Relaxed structures from a DFT study of the aqueous oxidation of the Si-Si bond of SiH2(SiH3)-SiH3 (a cluster model of silicon) by H2O2; 3 further explicit waters

They can include metastable forms and fragments. Learned potentials proposed many of the starting structures.

The reactants' complex (16 H, 5 O and 3 Si atoms, singlet), relaxed in B3LYP-D4 in a continuum of water:
24
pbc="F F F"
Si 0.382 2.666 -1.154
Si -1.43 1.373 -0.41
Si -2.032 -0.194 -2.05
O -0.482 -2.516 0.171
O -0.018 -3.113 1.4
O -0.166 -1.005 3.066
O 1.952 0.254 1.887
O 1.77 -1.12 -0.532
H -0.029 3.497 -2.317
H 1.497 1.781 -1.585
H 0.884 3.567 -0.083
H -2.589 2.267 -0.136
H -1.074 0.685 0.858
H -0.86 -1.023 -2.431
H -2.511 0.52 -3.264
H -3.119 -1.091 -1.576
H 0.324 -2.041 -0.155
H -0.119 -2.366 2.055
H 0.569 -0.464 2.68
H -0.972 -0.501 2.874
H 1.929 -0.147 0.989
H 1.872 1.209 1.744
H 2.548 -1.674 -0.705
H 1.673 -0.567 -1.325

The products' complex (16 H, 5 O and 3 Si atoms, singlet), relaxed in B3LYP-D4 in a continuum of water:
24
pbc="F F F"
Si 1.618 -1.613 -1.942
Si 0.098 -2.297 -0.284
Si 1.076 -0.504 2.075
O -2.39 0.373 0.783
O 0.056 -1.2 0.969
O 0.457 2.326 -0.795
O -1.688 0.953 -1.828
O -1.1 2.737 1.443
H 1.717 -2.668 -2.986
H 2.962 -1.406 -1.341
H 1.181 -0.344 -2.578
H 0.491 -3.625 0.257
H -1.283 -2.385 -0.815
H 0.241 0.225 3.051
H 1.992 0.432 1.38
H 1.866 -1.56 2.753
H -2.006 1.221 1.114
H -1.682 -0.277 0.949
H -0.224 1.775 -1.254
H 1.202 1.728 -0.634
H -1.532 0.137 -2.327
H -2.027 0.66 -0.946
H -0.449 2.643 0.704
H -0.575 2.669 2.254

An intermediate (16 H, 5 O and 3 Si atoms, singlet), relaxed in B3LYP-D4 in a continuum of water:
24
pbc="F F F"
Si -0.247 1.777 -0.598
Si 0.424 0.787 1.435
Si 0.728 2.954 2.541
O 0.141 -0.97 0.512
O 0.409 -2.099 1.392
O -0.618 -2.291 -2.817
O 1.493 -1.65 -1.658
O -2.003 -1.77 -0.809
H -1.49 2.563 -0.355
H 0.799 2.751 -1.019
H -0.513 0.888 -1.763
H -0.577 0.311 2.437
H 1.841 0.373 1.648
H -0.485 3.837 2.598
H 1.792 3.836 1.953
H 1.136 2.805 3.979
H -1.255 -1.4 -0.245
H -0.349 -2.077 2.004
H -0.629 -3.246 -3.006
H 0.333 -2.042 -2.409
H 1.068 -1.335 -0.801
H 1.916 -0.868 -2.048
H -1.292 -2.1 -2.019
H -2.62 -1.034 -0.951

An intermediate (16 H, 5 O and 3 Si atoms, singlet), relaxed in B3LYP-D4 in a continuum of water:
24
pbc="F F F"
Si -2.42 -1.335 1.039
Si -2.161 -0.33 -1.067
Si -0.045 -1.001 -1.885
O 0.484 0.825 -1.382
O 1.938 0.993 -1.501
O 2.943 0.098 0.68
O -0.045 2.245 0.822
O 1.271 0.611 2.401
H -2.164 -2.799 0.955
H -1.443 -0.766 2.008
H -3.781 -1.152 1.617
H -3.23 -0.872 -1.956
H -2.444 1.126 -0.896
H -0.622 -2.409 -2.221
H 0.435 -0.72 -3.273
H 0.988 -1.516 -0.935
H 0.082 1.723 -0.021
H 2.035 1.952 -1.64
H 2.565 0.48 -0.198
H 3.024 -0.865 0.556
H 0.719 -0.162 2.605
H -1.003 2.348 0.926
H 2.202 0.279 1.47
H 0.673 1.246 1.897
